Relaxed point defects in ZnAsBa2GaO3 (P21/c)

Each is one defect in a periodic cell, named by the atoms that it adds and removes. Nearby atoms may have rearranged, and its site needn't be the most stable one. Unless it was free, the lattice is the bulk crystal's, which may come from another functional.

As in place of one Ba atom (As17Ba31Ga16O48Zn16, charge +1), relaxed in r2SCAN:
128
Lattice="0 11.8206 0 0.2863 5.9103 -11.618 -17.0798 0 -0.1116" pbc="T T T"
Zn -16.734 16.304 -11.723
Zn 0.26 7.375 -11.57
O -4.774 10.146 -11.629
Zn 0.26 10.356 -11.588
O -4.754 16.048 -11.621
O -11.777 10.651 -11.319
O -11.79 16.526 -11.191
Ga -11.276 6.253 -10.406
Ga -11.331 12.152 -10.401
O -9.416 6.056 -10.27
Ba -9.743 9.08 -10.271
Ba -13.652 14.88 -10.258
Ba -9.699 14.948 -10.324
O -7.11 14.956 -10.262
As -15.29 5.964 -10.217
Ba -2.992 6.03 -10.238
Ba -6.805 6.128 -10.216
As -1.257 8.92 -10.165
O -7.112 9.07 -10.246
As -15.305 11.858 -10.235
Ba -3.01 11.942 -10.245
O -9.478 12.039 -10.184
Ba -6.829 12.028 -10.203
As -1.177 14.845 -10.16
Ba -13.575 8.906 -10.145
Ga -5.252 9.202 -10.076
Ga -5.255 15.102 -10.08
O -4.779 7.721 -9.141
O -4.783 13.629 -9.137
O -11.65 7.228 -8.877
O -11.832 13.159 -8.863
Zn -16.755 4.501 -8.769
Zn -16.836 7.381 -8.801
Zn -16.82 10.325 -8.791
Zn 0.179 13.256 -8.83
O -4.86 4.65 -8.718
O -4.838 10.568 -8.716
O -11.875 10.04 -8.384
O -12.196 4.134 -8.103
Ga -11.398 8.525 -7.49
Ga -11.412 14.372 -7.463
Ba -9.79 5.775 -7.404
Ba -9.816 11.55 -7.364
O -9.609 14.741 -7.403
O -7.197 5.753 -7.339
As -1.31 5.889 -7.29
O -9.522 8.729 -7.311
Ba -6.885 8.672 -7.297
As -15.389 8.836 -7.325
Ba -3.07 8.773 -7.331
Ba -13.675 11.695 -7.282
O -7.199 11.659 -7.35
As -1.208 11.911 -7.271
Ba -6.907 14.579 -7.305
Ba -3.062 14.695 -7.334
Ga -5.336 5.606 -7.173
Ga -5.339 11.519 -7.175
As -15.203 14.934 -7.247
As -13.402 5.045 -7.077
O -4.857 7.081 -6.234
O -4.861 12.998 -6.242
Zn -16.899 4.5 -5.887
Zn -16.914 7.382 -5.927
O -11.781 7.661 -5.881
Zn -16.892 10.323 -5.925
O -11.878 13.526 -5.886
O -4.939 4.235 -5.821
O -4.923 10.152 -5.817
Zn -16.915 13.34 -5.819
O -12.308 4.81 -5.596
O -11.935 10.671 -5.501
Ga -11.559 6.266 -4.634
Ga -11.464 12.135 -4.557
O -7.272 3.128 -4.454
O -9.745 5.877 -4.527
Ba -9.895 9.104 -4.455
As -1.358 3.014 -4.384
Ba -9.869 3.129 -4.448
As -15.451 5.949 -4.421
Ba -3.144 6.027 -4.438
Ba -6.998 6.114 -4.399
Ba -13.739 8.947 -4.429
As -1.397 8.91 -4.407
O -7.26 9.028 -4.448
As -15.475 11.853 -4.405
Ba -3.145 11.936 -4.441
O -9.6 12.015 -4.418
Ba -6.959 12.021 -4.389
Ba -13.833 2.964 -4.256
Ga -5.411 3.278 -4.275
Ga -5.399 9.182 -4.275
O -4.931 1.803 -3.336
O -4.939 7.702 -3.332
Zn -16.976 4.471 -2.985
O -11.96 7.145 -3.037
O -11.955 13.06 -3.009
Zn 0.04 1.483 -2.851
O -5.007 4.646 -2.926
Zn 0.056 7.389 -2.933
Zn 0.045 10.348 -2.897
O -4.985 10.547 -2.915
O -12.005 4.089 -2.661
O -11.996 10.017 -2.58
Ga -11.531 2.618 -1.689
Ga -11.541 8.512 -1.688
Ba -9.98 5.675 -1.573
O -7.346 5.726 -1.557
As -15.552 8.844 -1.552
Ba -9.935 11.609 -1.558
Ba -7.036 2.747 -1.479
O -9.675 2.764 -1.534
As -15.574 2.934 -1.466
Ba -3.21 2.868 -1.526
Ba -13.808 5.795 -1.479
As -1.47 5.902 -1.479
O -9.678 8.621 -1.518
Ba -7.03 8.655 -1.501
Ba -3.208 8.772 -1.53
O -7.322 11.622 -1.542
Ba -13.784 11.687 -1.463
As -1.48 11.802 -1.471
Ga -5.484 5.592 -1.373
Ga -5.461 11.495 -1.365
O -5.002 1.16 -0.43
O -5.017 7.071 -0.43
O -12.008 1.662 -0.146
O -12.041 7.59 -0.133
Zn -0.007 7.401 -0.036

As in place of one Ba atom (As17Ba31Ga16O48Zn16, charge -1), relaxed in r2SCAN:
128
Lattice="0 11.8206 0 0.2863 5.9103 -11.618 -17.0798 0 -0.1116" pbc="T T T"
Zn -16.779 10.349 -11.711
Zn -16.78 16.253 -11.707
Zn 0.262 7.38 -11.611
O -4.747 10.115 -11.644
Zn 0.253 13.291 -11.601
O -4.768 16.029 -11.628
O -11.808 16.597 -11.266
O -11.76 10.665 -11.18
O -9.365 12.363 -10.722
Ga -11.335 6.272 -10.38
Ba -9.689 9.046 -10.354
Ga -11.179 12.206 -10.422
Ba -3.008 6.007 -10.255
O -7.083 9.05 -10.269
Ba -3.029 11.928 -10.254
Ba -9.726 15.02 -10.292
As -15.323 5.935 -10.233
Ba -6.837 6.115 -10.186
O -9.488 6.19 -10.151
As -1.236 8.887 -10.19
Ba -13.603 9.009 -10.243
As -15.338 11.85 -10.217
As -1.259 14.801 -10.192
Ba -13.549 14.864 -10.167
O -7.119 15.012 -10.234
Ga -5.225 9.174 -10.095
Ba -6.943 11.968 -10.072
Ga -5.265 15.094 -10.072
O -4.781 7.689 -9.152
O -4.8 13.609 -9.143
O -11.701 13.058 -8.854
O -11.916 7.181 -8.821
Zn -16.842 7.393 -8.821
Zn -16.833 10.339 -8.803
Zn -16.842 16.242 -8.817
O -4.836 4.64 -8.722
O -4.782 10.504 -8.716
Zn 0.176 13.279 -8.705
O -11.865 15.847 -8.345
O -11.673 10.058 -8.223
As -9.905 10.682 -7.681
Ga -11.499 8.398 -7.461
Ga -11.243 14.332 -7.492
O -7.2 5.756 -7.356
O -9.599 8.75 -7.353
Ba -9.813 5.615 -7.346
Ba -13.667 5.698 -7.26
As -1.283 5.887 -7.292
Ba -6.86 8.711 -7.306
Ba -3.043 8.734 -7.344
As -15.347 8.844 -7.333
O -7.073 11.621 -7.307
As -1.334 11.767 -7.295
Ba -6.911 14.496 -7.29
As -15.434 14.719 -7.321
Ba -3.068 14.676 -7.346
O -9.464 14.798 -7.259
Ga -5.352 5.577 -7.179
Ga -5.237 11.49 -7.169
Ba -13.54 11.768 -7.239
O -4.86 7.061 -6.255
O -4.762 12.974 -6.238
Zn -16.923 4.42 -5.898
Zn -16.915 7.388 -5.912
O -11.904 7.605 -5.88
Zn -16.911 10.347 -5.913
O -11.857 13.573 -5.89
O -4.924 4.22 -5.825
O -4.857 10.109 -5.811
Zn 0.091 13.285 -5.8
O -11.95 4.779 -5.45
O -12.185 10.706 -5.299
Ga -11.416 12.186 -4.619
Ba -9.882 3.163 -4.45
O -9.585 6.134 -4.455
Ga -11.441 6.253 -4.543
O -7.269 9.072 -4.485
Ba -9.947 9.251 -4.517
Ba -7.062 11.991 -4.484
As -1.415 2.986 -4.383
Ba -13.712 3.063 -4.37
O -7.262 3.141 -4.45
As -15.486 5.925 -4.407
Ba -3.157 6.012 -4.44
Ba -6.98 6.131 -4.401
As -1.379 8.882 -4.394
As -15.523 11.859 -4.417
Ba -3.156 11.915 -4.413
Ga -5.406 3.27 -4.274
Ba -13.778 8.969 -4.317
Ga -5.415 9.195 -4.265
O -9.633 12.045 -4.136
O -4.96 1.782 -3.338
O -4.944 7.706 -3.343
O -11.955 7.18 -3.012
O -12.004 13.119 -3.027
Zn 0.069 4.424 -2.887
O -4.971 4.629 -2.919
Zn 0.038 7.376 -2.885
Zn 0.06 10.336 -2.879
O -5.01 10.545 -2.912
Zn 0.027 13.289 -2.897
O -12.038 4.138 -2.543
O -12.075 10.021 -2.533
Ga -11.545 2.613 -1.694
Ga -11.541 8.538 -1.664
Ba -9.923 5.713 -1.61
O -7.325 5.682 -1.596
Ba -7.044 2.717 -1.525
O -9.685 2.767 -1.509
Ba -3.224 2.834 -1.539
As -15.563 2.922 -1.518
As -1.477 5.873 -1.477
Ba -7.085 8.63 -1.463
O -9.69 8.747 -1.545
Ba -3.235 8.749 -1.538
As -15.575 8.83 -1.498
Ba -9.983 11.606 -1.546
O -7.357 11.604 -1.486
Ba -13.799 11.709 -1.503
As -1.477 11.782 -1.467
Ga -5.486 5.569 -1.362
Ba -13.771 5.817 -1.44
Ga -5.503 11.483 -1.366
O -5.012 1.144 -0.437
O -5.022 7.058 -0.438
O -12.054 1.709 -0.107
O -12.104 7.622 -0.135

As in place of one Ba atom (As17Ba31Ga16O48Zn16, charge -3), loosely relaxed in r2SCAN:
128
Lattice="0 11.8206 0 0.2863 5.9103 -11.618 -17.0798 0 -0.1116" pbc="T T T"
Zn -16.78 10.345 -11.721
O -4.806 10.136 -11.584
Zn 0.248 13.295 -11.613
O -4.76 16.051 -11.589
O -11.668 16.25 -11.63
O -11.766 10.632 -11.299
O -9.541 5.837 -10.433
As -15.594 5.945 -10.342
Ga -11.484 6.033 -10.347
Ba -9.786 9.004 -10.321
Ga -11.297 12.103 -10.345
Ba -9.665 14.914 -10.255
Ba -3.004 6.015 -10.218
Ba -6.918 6.062 -10.15
As -1.317 8.92 -10.18
Ba -13.541 8.988 -10.182
O -7.118 8.992 -10.226
As -15.392 11.865 -10.238
Ba -3.009 11.905 -10.219
O -9.434 11.983 -10.183
Ba -6.843 11.99 -10.156
As -1.337 14.771 -10.178
O -7.061 14.937 -10.215
Ba -13.515 14.885 -10.079
Ga -5.265 9.143 -10.045
Ga -5.216 15.076 -10.04
O -4.789 7.672 -9.098
O -4.775 13.592 -9.089
As -13.588 6.057 -9.024
O -11.051 7.341 -8.841
O -11.809 12.99 -8.782
Zn 0.121 4.426 -8.678
O -4.835 4.626 -8.681
Zn 0.101 7.404 -8.675
Zn 0.168 10.387 -8.686
O -4.854 10.52 -8.683
Zn 0.124 13.277 -8.682
O -11.466 15.766 -8.554
O -11.897 10.002 -8.35
Ga -11.263 14.353 -7.466
Ga -11.264 8.55 -7.433
As -15.502 8.872 -7.373
As -15.495 14.764 -7.378
Ba -9.932 5.639 -7.294
O -7.197 5.707 -7.336
Ba -3.085 8.753 -7.301
Ba -9.803 11.552 -7.297
O -7.147 11.632 -7.318
Ba -13.649 11.692 -7.284
As -1.441 11.788 -7.268
Ba -6.878 14.558 -7.251
Ba -3.066 14.681 -7.292
As -1.399 5.871 -7.248
Ba -6.925 8.68 -7.237
O -9.42 14.382 -7.158
Ga -5.342 5.597 -7.149
O -9.439 8.936 -7.088
Ga -5.299 11.502 -7.134
O -4.883 7.068 -6.189
O -4.856 12.982 -6.178
Zn -16.902 4.452 -5.922
O -11.705 7.653 -5.854
O -11.909 13.51 -5.934
O -4.91 4.235 -5.772
Zn 0.124 7.396 -5.83
O -4.9 10.139 -5.766
Zn 0.107 10.341 -5.831
Zn 0.086 13.31 -5.839
O -11.702 4.701 -5.458
O -11.963 10.694 -5.508
Ba -13.646 3.248 -4.59
Ga -11.432 6.253 -4.56
Ga -11.486 12.155 -4.561
As -15.507 5.974 -4.484
Ba -13.667 8.874 -4.475
As -15.515 11.862 -4.46
As -1.421 2.995 -4.351
Ba -9.87 3.144 -4.401
O -7.241 3.163 -4.388
Ba -3.154 6.02 -4.397
Ba -6.993 6.12 -4.366
As -1.428 8.895 -4.352
O -7.242 9.092 -4.353
Ba -3.128 11.929 -4.387
O -9.618 12.038 -4.381
Ba -7 12.02 -4.371
O -9.548 6.149 -4.282
Ba -9.944 9.077 -4.33
Ga -5.391 3.287 -4.222
Ga -5.39 9.201 -4.213
O -4.94 1.797 -3.287
O -4.935 7.709 -3.284
O -12.006 13.136 -3.063
Zn -16.981 4.499 -3.043
O -11.989 7.185 -3.03
Zn -16.98 10.351 -3.034
Zn 0.058 1.495 -2.924
O -4.99 4.648 -2.859
Zn 0.045 7.355 -2.92
O -4.966 10.563 -2.861
O -12.047 10.055 -2.725
O -12.041 4.135 -2.573
Ga -11.577 2.635 -1.678
As -15.544 2.99 -1.592
Ba -10.052 5.832 -1.561
As -15.557 8.809 -1.557
O -9.695 2.755 -1.529
Ba -7.071 2.769 -1.457
Ba -3.224 2.858 -1.503
O -7.351 5.74 -1.498
Ba -13.754 5.848 -1.489
As -1.497 5.872 -1.454
Ba -3.217 8.757 -1.501
O -7.317 11.646 -1.511
Ba -13.798 11.725 -1.508
Ba -9.982 11.678 -1.517
Ba -7.081 8.683 -1.444
O -9.708 8.763 -1.441
Ga -11.61 8.877 -1.385
As -1.453 11.79 -1.436
Ga -5.5 5.601 -1.322
Ga -5.468 11.513 -1.318
O -5.012 1.177 -0.383
O -5.024 7.079 -0.384
O -12.041 1.604 -0.189
Zn -0.049 1.632 -0.078
O -12.007 7.523 -0.099
Zn -0.04 10.191 -0.045

As in place of one Ba atom (As17Ba31Ga16O48Zn16, charge -5), loosely relaxed in r2SCAN:
128
Lattice="0 11.8206 0 0.2863 5.9103 -11.618 -17.0798 0 -0.1116" pbc="T T T"
Zn -16.78 10.327 -11.704
Zn -16.79 13.318 -11.707
Zn -16.779 16.29 -11.689
Zn 0.266 7.353 -11.58
O -11.873 10.638 -11.41
O -11.865 16.576 -11.362
Ba -9.803 8.919 -10.37
Ga -11.382 12.093 -10.443
O -7.089 8.893 -10.326
As -15.352 11.83 -10.253
Ba -6.82 11.834 -10.269
O -9.504 11.901 -10.298
O -7.034 14.782 -10.282
O -9.424 5.831 -10.194
As -15.347 5.934 -10.191
Ba -6.8 5.923 -10.231
Ba -3.073 5.923 -10.221
Ba -13.504 8.82 -10.205
Ga -5.197 8.897 -10.222
As -1.274 8.878 -10.199
Ba -3.07 11.825 -10.231
Ba -9.652 14.761 -10.238
Ga -5.152 14.802 -10.2
As -1.272 14.787 -10.209
Ba -13.528 14.899 -10.108
Ga -11.292 5.71 -9.921
O -11.58 7.265 -8.949
O -4.865 7.466 -8.874
O -11.836 13.087 -8.949
O -4.852 13.346 -8.866
Zn -16.85 4.47 -8.802
O -4.858 4.477 -8.752
O -4.89 10.385 -8.777
Zn 0.211 7.38 -8.686
Zn 0.171 10.371 -8.682
Zn 0.156 13.275 -8.698
O -11.52 16.039 -8.69
O -11.944 10.015 -8.436
Ga -11.308 8.57 -7.532
O -9.447 8.889 -7.521
Ba -9.839 11.741 -7.457
Ba -6.866 8.856 -7.382
Ba -13.585 11.764 -7.363
O -7.142 11.782 -7.407
O -9.416 14.539 -7.394
Ba -9.659 5.901 -7.25
O -7.081 5.871 -7.329
Ga -5.2 5.875 -7.274
As -1.407 5.912 -7.31
As -15.491 8.89 -7.326
Ba -3.151 8.858 -7.319
Ga -5.253 11.78 -7.315
As -1.444 11.816 -7.301
As -15.508 14.742 -7.335
Ba -6.831 14.727 -7.347
Ba -3.129 14.762 -7.316
Ga -11.244 14.887 -7.218
O -4.952 13.224 -5.963
O -11.816 13.446 -6.049
O -11.325 4.361 -5.855
O -4.931 7.339 -5.928
O -11.396 7.649 -5.941
O -4.956 10.3 -5.859
O -4.885 4.392 -5.829
Zn 0.013 4.398 -5.842
Zn 0 7.45 -5.846
Zn 0.089 10.384 -5.839
Zn 0.049 13.276 -5.833
As -13.848 5.973 -5.737
O -11.958 10.655 -5.526
Ga -11.614 6.067 -4.678
Ba -13.662 3.045 -4.558
Ga -11.426 12.133 -4.624
O -7.153 3.033 -4.476
Ba -13.633 8.923 -4.473
O -7.224 8.887 -4.487
As -15.524 11.849 -4.454
Ba -6.948 11.856 -4.458
O -9.578 11.951 -4.454
As -1.492 2.925 -4.382
Ba -9.72 3.025 -4.384
Ga -5.273 3.01 -4.388
Ba -3.198 5.935 -4.384
Ba -6.957 5.959 -4.427
Ga -5.331 8.892 -4.408
As -1.478 8.928 -4.376
Ba -9.872 9.048 -4.402
Ba -3.241 11.828 -4.399
As -15.802 5.925 -4.344
O -9.704 5.963 -4.333
O -11.904 13.143 -3.127
O -5.028 1.541 -3.04
O -11.876 7.285 -3.002
O -5.035 7.443 -3.042
O -5.005 4.492 -2.929
O -5.054 10.378 -2.948
Zn 0.054 10.372 -2.904
Zn 0.027 13.272 -2.906
O -12.039 4.193 -2.768
Zn -0.026 4.264 -2.825
Zn -0.03 7.546 -2.823
O -11.996 10.113 -2.6
Ga -11.576 2.74 -1.769
Ga -11.542 8.613 -1.662
O -9.696 2.908 -1.592
Ba -13.765 5.844 -1.597
Ba -9.97 5.785 -1.64
O -7.301 5.849 -1.585
As -15.568 2.894 -1.52
Ba -7.02 2.905 -1.538
Ba -3.297 2.932 -1.484
Ga -5.408 5.863 -1.498
As -1.457 5.904 -1.492
O -9.677 8.784 -1.462
Ba -7.033 8.829 -1.534
As -15.544 8.899 -1.504
Ba -3.312 8.851 -1.494
Ba -13.74 11.789 -1.479
O -7.319 11.774 -1.548
Ga -5.424 11.774 -1.487
As -1.499 11.808 -1.476
Ba -10.049 11.694 -1.411
O -12.061 1.762 -0.317
O -5.102 7.298 -0.159
O -12.049 7.596 -0.158
O -5.111 1.412 -0.141
O -5.094 4.374 -0.046
O -5.082 10.288 -0.043

As in place of one Ba atom (As17Ba31Ga16O48Zn16, charge -2, atomic moments summing to 0.6 μB), loosely relaxed in r2SCAN:
128
Lattice="0 11.8206 0 0.2863 5.9103 -11.618 -17.0798 0 -0.1116" pbc="T T T"
Zn -16.774 10.346 -11.724
O -4.798 10.132 -11.586
O -4.763 16.047 -11.592
O -11.678 16.277 -11.604
O -11.786 10.631 -11.285
O -9.544 5.871 -10.376
Ga -11.469 6.03 -10.376
As -15.58 5.94 -10.296
Ba -9.772 8.994 -10.296
Ga -11.304 12.103 -10.336
Ba -3.014 6.01 -10.218
As -1.288 8.906 -10.187
Ba -13.512 8.963 -10.165
O -7.115 8.992 -10.226
As -15.363 11.851 -10.244
Ba -3.021 11.908 -10.218
O -9.446 11.982 -10.187
Ba -13.539 14.821 -10.154
As -1.285 14.783 -10.178
Ba -9.677 14.925 -10.233
O -7.073 14.936 -10.223
Ba -6.906 6.071 -10.149
Ba -6.843 11.994 -10.149
Ga -5.263 9.146 -10.048
Ga -5.228 15.077 -10.046
O -4.784 7.675 -9.103
O -4.769 13.597 -9.098
As -13.563 5.941 -8.936
O -11.239 7.377 -8.856
O -11.822 13.035 -8.799
O -4.843 4.626 -8.687
Zn 0.186 10.376 -8.687
O -4.852 10.521 -8.683
Zn 0.171 13.279 -8.685
Zn 0.125 4.427 -8.64
Zn 0.089 7.402 -8.644
O -11.593 15.811 -8.551
O -11.899 10.054 -8.35
Ga -11.31 14.401 -7.46
Ga -11.282 8.598 -7.425
As -15.474 8.849 -7.368
As -15.454 14.774 -7.37
Ba -9.95 5.682 -7.329
O -7.2 5.72 -7.335
Ba -3.092 8.753 -7.304
Ba -9.801 11.593 -7.316
Ba -13.656 11.711 -7.27
O -7.15 11.65 -7.309
As -1.397 11.794 -7.272
Ba -6.896 14.569 -7.257
Ba -3.075 14.68 -7.301
Ga -5.344 5.597 -7.153
As -1.404 5.876 -7.238
Ba -6.918 8.685 -7.239
O -9.459 14.464 -7.216
O -9.445 8.926 -7.149
Ga -5.301 11.507 -7.139
O -4.88 7.068 -6.195
O -4.848 12.986 -6.188
Zn -16.908 4.455 -5.916
O -11.699 7.668 -5.86
O -11.903 13.514 -5.929
O -4.915 4.234 -5.779
Zn 0.124 7.389 -5.818
O -4.9 10.143 -5.771
Zn 0.121 10.339 -5.825
Zn 0.108 13.318 -5.834
O -11.708 4.707 -5.458
O -11.952 10.691 -5.51
Ga -11.432 6.262 -4.565
Ga -11.48 12.15 -4.556
Ba -13.651 3.233 -4.544
As -15.505 5.961 -4.461
Ba -13.659 8.877 -4.458
As -15.499 11.858 -4.459
As -1.402 2.987 -4.359
Ba -9.863 3.151 -4.398
O -7.245 3.152 -4.399
Ba -3.157 6.016 -4.404
Ba -6.996 6.125 -4.36
As -1.416 8.894 -4.357
O -7.244 9.094 -4.364
Ba -3.138 11.929 -4.399
O -9.613 12.047 -4.393
Ba -6.988 12.022 -4.357
O -9.554 6.158 -4.288
Ba -9.927 9.084 -4.339
Ga -5.395 3.282 -4.232
Ga -5.392 9.201 -4.217
O -4.937 1.797 -3.294
O -4.93 7.708 -3.293
O -11.999 13.119 -3.052
Zn -17 1.492 -3.046
Zn -16.989 4.474 -3.023
O -11.974 7.188 -3.024
Zn -16.98 10.349 -3.047
O -4.992 4.642 -2.865
Zn 0.036 7.353 -2.917
O -4.962 10.561 -2.865
O -12.032 10.048 -2.708
O -12.027 4.121 -2.561
Ga -11.57 2.615 -1.671
As -15.528 2.964 -1.565
Ba -10.037 5.812 -1.558
As -15.549 8.815 -1.56
O -9.695 2.724 -1.498
Ba -7.072 2.757 -1.455
Ba -3.234 2.858 -1.511
O -7.351 5.73 -1.49
Ba -13.748 5.85 -1.515
As -1.49 5.87 -1.452
Ba -7.073 8.671 -1.453
Ba -3.232 8.755 -1.507
O -7.324 11.635 -1.505
Ba -13.806 11.719 -1.536
Ba -9.966 11.658 -1.523
O -9.702 8.744 -1.429
Ga -11.594 8.839 -1.406
As -1.434 11.793 -1.444
Ga -5.497 5.595 -1.325
Ga -5.473 11.506 -1.324
O -5.009 1.169 -0.391
O -5.022 7.074 -0.389
O -12.056 1.583 -0.175
Zn -0.068 1.624 -0.092
O -12.023 7.524 -0.1
Zn -0.044 10.197 -0.072
Zn -0.027 7.372 -0.004

As in place of one Zn atom (As17Ba32Ga16O48Zn15, charge +1), relaxed in r2SCAN:
128
Lattice="0 11.8206 0 0.2863 5.9103 -11.618 -17.0798 0 -0.1116" pbc="T T T"
Zn -16.767 16.141 -11.715
O -4.76 10.129 -11.627
O -4.765 16.042 -11.625
O -11.792 10.669 -11.294
O -11.806 16.58 -11.286
Ga -11.318 6.244 -10.368
Ga -11.312 12.151 -10.367
Ba -3.026 11.936 -10.25
O -7.125 14.974 -10.252
As -15.374 5.867 -10.173
Ba -3.022 6.01 -10.244
O -9.463 6.113 -10.208
Ba -6.839 6.117 -10.19
As -1.201 8.944 -10.155
Ba -13.56 8.991 -10.193
Ba -9.741 9.078 -10.249
O -7.115 9.054 -10.249
As -15.315 11.877 -10.244
O -9.456 12.016 -10.203
Ba -6.839 12.027 -10.192
As -1.263 14.789 -10.193
Ba -13.563 14.866 -10.184
Ba -9.748 14.988 -10.247
Ga -5.262 9.193 -10.076
Ga -5.27 15.101 -10.078
O -4.767 7.71 -9.16
O -4.794 13.617 -9.153
O -11.819 7.182 -8.82
Zn -16.772 10.393 -8.783
O -11.806 13.091 -8.818
O -4.842 4.642 -8.725
O -4.84 10.548 -8.722
Zn 0.19 13.292 -8.715
Zn 0.184 16.191 -8.653
Zn 0.189 7.369 -8.604
O -11.866 10.022 -8.393
O -11.865 15.932 -8.385
Ga -11.388 8.54 -7.464
Ga -11.383 14.449 -7.462
Ba -9.817 5.702 -7.349
O -7.194 5.712 -7.343
Ba -13.634 5.803 -7.278
As -1.335 5.867 -7.275
O -9.532 8.667 -7.298
Ba -6.91 8.656 -7.29
As -15.388 8.845 -7.334
Ba -3.085 8.754 -7.331
Ba -9.818 11.611 -7.348
O -7.195 11.617 -7.34
Ba -13.636 11.717 -7.284
As -1.314 11.779 -7.302
O -9.528 14.579 -7.291
Ba -6.908 14.565 -7.293
As -15.403 14.731 -7.323
Ba -3.089 14.663 -7.348
Ga -5.339 5.578 -7.171
Ga -5.339 11.486 -7.173
O -4.867 7.066 -6.248
O -4.861 12.97 -6.247
Zn -16.913 4.434 -5.915
O -11.879 7.598 -5.913
Zn -16.917 10.343 -5.916
O -11.879 13.509 -5.912
O -4.914 4.222 -5.819
Zn 0.124 7.395 -5.799
O -4.907 10.13 -5.818
Zn 0.122 13.293 -5.829
O -11.932 4.758 -5.482
O -11.925 10.666 -5.487
Ga -11.452 6.243 -4.558
Ga -11.455 12.151 -4.558
Ba -3.154 11.928 -4.456
As -1.406 2.996 -4.416
Ba -13.705 3.065 -4.398
O -7.263 3.147 -4.437
Ba -9.884 3.165 -4.44
As -15.472 5.964 -4.448
Ba -3.161 6.02 -4.441
O -9.597 6.107 -4.392
Ba -6.978 6.115 -4.382
As -1.386 8.903 -4.383
Ba -13.705 8.975 -4.39
Ba -9.886 9.078 -4.439
O -7.263 9.067 -4.438
As -15.462 11.847 -4.441
O -9.599 12.023 -4.386
Ba -6.977 12.028 -4.384
Ga -5.407 3.28 -4.271
Ga -5.407 9.193 -4.266
O -4.923 1.798 -3.346
O -4.935 7.708 -3.34
Zn -16.912 10.294 -3.052
Zn 0.044 4.497 -2.966
O -11.948 7.183 -3.009
O -11.957 13.087 -3.007
Zn 0.048 13.317 -3.022
O -4.984 4.637 -2.911
Zn 0.049 7.396 -2.915
O -4.975 10.552 -2.913
O -12.021 4.109 -2.575
O -12.01 10.026 -2.575
Ga -11.531 2.626 -1.655
Ga -11.528 8.541 -1.654
As -15.587 3.003 -1.605
Ba -7.052 2.744 -1.485
O -9.677 2.757 -1.482
Ba -3.236 2.852 -1.549
Ba -9.962 5.7 -1.54
O -7.34 5.704 -1.528
Ba -13.776 5.822 -1.487
As -1.476 5.893 -1.498
O -9.673 8.675 -1.484
Ba -7.054 8.655 -1.484
Ba -3.239 8.748 -1.536
As -15.522 8.816 -1.529
Ba -9.955 11.611 -1.54
O -7.333 11.625 -1.526
Ba -13.775 11.702 -1.482
As -1.405 11.735 -1.529
Ga -5.484 5.577 -1.363
Ga -5.479 11.486 -1.364
O -4.984 1.149 -0.447
O -5.013 7.064 -0.438
As -17.074 1.481 -0.114
O -12.04 1.691 -0.106
Zn -17.06 4.541 -0.118
O -12.021 7.599 -0.104
Zn -0.02 7.389 -0.009
